Computed properties of HfNb3Ag4Ge8 (I4mm)

This crystal was built from HfAgGe2 (P4/nmm; itself a constructed crystal) by replacing 75% of the Hf by Nb in an ordered pattern.

The geometry is from r2SCAN (our DFT code, 500 eV cutoff) under symmetry constraints. Single-point runs followed with the hybrid HSE06 (our DFT code). Values from PBEsol (our DFT code) and the machine-learned potential PET-OMat-S follow a separate relaxation.

Computing times, on virtual CPUs of a shared AMD EPYC server
Method | k-points | One run
r2SCAN (our DFT code) | 6×6×6 | 3.1 min on 1 CPU
r2SCAN (VASP) | 6×6×6 | not given
PBEsol (our DFT code) | 6×6×6 | 2.1 min on 1 CPU
HSE06 (our DFT code) | 6×6×6 | 92 s on 16 CPUs
PET-OMat-S | n/a | under 1 s on 1 CPU
One run is the wall time to compute the 16-atom cell from scratch, at fixed geometry with those k-points, plus any analysis of its bands, orbitals and charges, which differs between methods.

HSE06 tends to make a metal's bands too wide and its moments too large, so a GGA is often nearer to measurement. The density of states is a broadened average over interpolated bands, and can be 20% or more from the value at the Fermi level itself.

Tetragonal, I4mm (No. 107), with a = 5.329 Å, c = 19.193 Å
Ge 8c (0.249, 0.249, 0.4991), 4b (0, 1/2, 0.1457), 2a (0, 0, 0.3546), 2a (0, 0, 0.8540)
Ag 8c (0.250, 0.250, 0.2504)
Nb 4b (0, 1/2, 0.3934), 2a (0, 0, 0.6051)
Hf 2a (0, 0, 0.1104)

Formation energy (eV/atom): r2SCAN gives −0.175, PBEsol gives −0.258, PET-OMat-S gives −0.164
Volume per atom (Å³): r2SCAN gives 17.03, PBEsol gives 16.60, PET-OMat-S gives 17.43
Bulk modulus (GPa): PET-OMat-S gives 113
Density of states within 0.4 eV of E_F (states/eV per atom): r2SCAN gives 0.28, HSE06 gives 0.24, PBEsol gives 0.30

It has no band gap in r2SCAN, and the states at the Fermi level are mainly Nb d and Ge p. It has none in HSE06 either.

At 0 K, PET-OMat-S finds no imaginary vibration in a supercell of 64 atoms.